Relaxed surfaces of SrMo2O7 (P-1)

Miller indices refer to the conventional cell with roughly a = 5.3 Å, b = 5.5 Å, c = 19.8 Å, alpha = 90.0°, beta = 86.7°, gamma = 94.0°. A slab's termination, or an adsorbate's site, needn't be the most stable one. Unless it was free, the lattice is the bulk crystal's, which may come from another functional.

A (001) slab (16 Mo, 56 O and 8 Sr atoms), relaxed in r2SCAN with the first 24 atoms held:
80
Lattice="5.0427 5.505 0 -5.5892 5.505 0 0 0 34.4173" pbc="T T F"
O 0.387 1.398 6.535
O 0.114 6.905 6.534
O -1.264 3.809 6.561
O -1.536 9.316 6.562
Mo -0.44 2.592 7.517
Sr -3.243 5.345 7.526
Sr 2.074 5.346 7.527
Mo -0.713 8.097 7.517
O -1.72 1.773 8.469
O 0.824 3.416 8.482
O -1.995 7.278 8.466
O 0.55 8.92 8.484
O -4.671 6.07 9.479
O 0.645 6.07 9.479
O -1.882 4.656 9.578
O 3.434 4.656 9.578
Sr 2.224 2.596 10.472
Mo -0.59 5.374 10.54
Mo 4.726 5.374 10.54
Sr 1.951 8.101 10.472
O -1.06 1.19 11.471
O 0.197 4.085 11.479
O -1.333 6.695 11.471
O -0.076 9.59 11.479
O -2.46 4.054 12.5
O 2.857 4.053 12.499
O -4.008 6.668 12.49
O 1.31 6.668 12.491
Mo -3.222 5.371 13.417
Mo 2.095 5.37 13.418
Sr -0.44 2.634 13.535
Sr -0.712 8.141 13.536
O -1.948 6.097 14.397
O 3.369 6.094 14.399
O -4.468 4.676 14.463
O 0.849 4.674 14.461
O 0.843 2.057 15.659
O -1.891 3.306 15.661
O 0.569 7.559 15.658
O -2.163 8.811 15.664
Sr -0.583 5.291 16.415
Sr 4.737 5.291 16.423
Mo 2.244 2.455 16.688
Mo 1.971 7.958 16.686
O -2.612 6.472 17.184
O 2.709 6.471 17.184
O -3.368 3.573 18.066
O 1.949 3.585 18.065
O 0.362 1.307 18.206
O 0.09 6.795 18.202
O -1.549 5.079 19.586
O 3.771 5.086 19.577
Mo -0.344 1.11 19.772
Mo -0.622 6.611 19.765
O -1.878 7.82 19.83
O -1.605 2.313 19.855
O -4.219 5.221 20.176
O 1.092 5.228 20.185
Mo -3.137 3.864 20.277
Mo 2.18 3.873 20.26
O 1.054 2.51 20.419
O 0.773 8.007 20.427
O -0.362 0.841 21.859
O -2.58 3.941 21.936
O 2.757 3.945 21.913
O -0.705 6.348 21.859
Mo 0.08 0.929 23.526
Mo -0.307 6.331 23.537
O 1.149 2.387 23.657
O -4.281 5.213 23.747
O 1.036 5.225 23.68
O 0.865 7.889 23.776
O -1.435 2.434 24.081
O -1.698 7.975 24.058
Mo -2.793 3.558 24.176
Mo 2.661 3.728 24.153
O -1.579 5.28 24.217
O 3.742 5.275 24.228
O -3.053 3.723 25.817
O 2.175 3.696 25.752
